Relaxed crystal structures

Mg2SnS4 (Pnma), relaxed in HSE06:
{"group": "Pnma", "cell": {"a": 13.017, "b": 7.543, "c": 6.227}, "sites": [["Mg", "4a", 0, 0, 0], ["Mg", "4c", 0.2306, 0.25, 0.499], ["Sn", "4c", 0.41, 0.25, 0.9247], ["S", "4c", 0.0746, 0.25, 0.7507], ["S", "4c", 0.4075, 0.25, 0.3037], ["S", "8d", 0.168, 0.505, 0.243]]}

Na2ZnBr4 (Pnma), relaxed in HSE06:
{"group": "Pnma", "cell": {"a": 14.7, "b": 8.635, "c": 6.799}, "sites": [["Na", "4a", 0, 0, 0], ["Na", "4c", 0.23, 0.25, 0.4918], ["Zn", "4c", 0.4089, 0.25, 0.9064], ["Br", "4c", 0.062, 0.25, 0.7355], ["Br", "4c", 0.4077, 0.25, 0.2591], ["Br", "8d", 0.1657, 0.5269, 0.2566]]}

Lu2ZnS4 (Pnma), relaxed in HSE06:
{"group": "Pnma", "cell": {"a": 13.295, "b": 7.729, "c": 6.271}, "sites": [["Lu", "4a", 0, 0, 0], ["Lu", "4c", 0.2343, 0.25, 0.4975], ["Zn", "4c", 0.4081, 0.25, 0.9147], ["S", "4c", 0.0706, 0.25, 0.7451], ["S", "4c", 0.4095, 0.25, 0.2797], ["S", "8d", 0.1681, 0.5114, 0.2426]]}

Mg2SnSe4 (Pnma), relaxed in HSE06:
{"group": "Pnma", "cell": {"a": 13.704, "b": 7.931, "c": 6.525}, "sites": [["Mg", "4a", 0, 0, 0], ["Mg", "4c", 0.2313, 0.25, 0.501], ["Sn", "4c", 0.4115, 0.25, 0.9202], ["Se", "4c", 0.0767, 0.25, 0.7552], ["Se", "4c", 0.4073, 0.25, 0.3033], ["Se", "8d", 0.1689, 0.5039, 0.2398]]}

Lu2MgS4 (Pnma), relaxed in HSE06:
{"group": "Pnma", "cell": {"a": 13.261, "b": 7.727, "c": 6.441}, "sites": [["Lu", "4a", 0, 0, 0], ["Lu", "4c", 0.2322, 0.25, 0.4946], ["Mg", "4c", 0.4041, 0.25, 0.9213], ["S", "4c", 0.071, 0.25, 0.7461], ["S", "4c", 0.4096, 0.25, 0.2908], ["S", "8d", 0.1701, 0.5062, 0.2345]]}
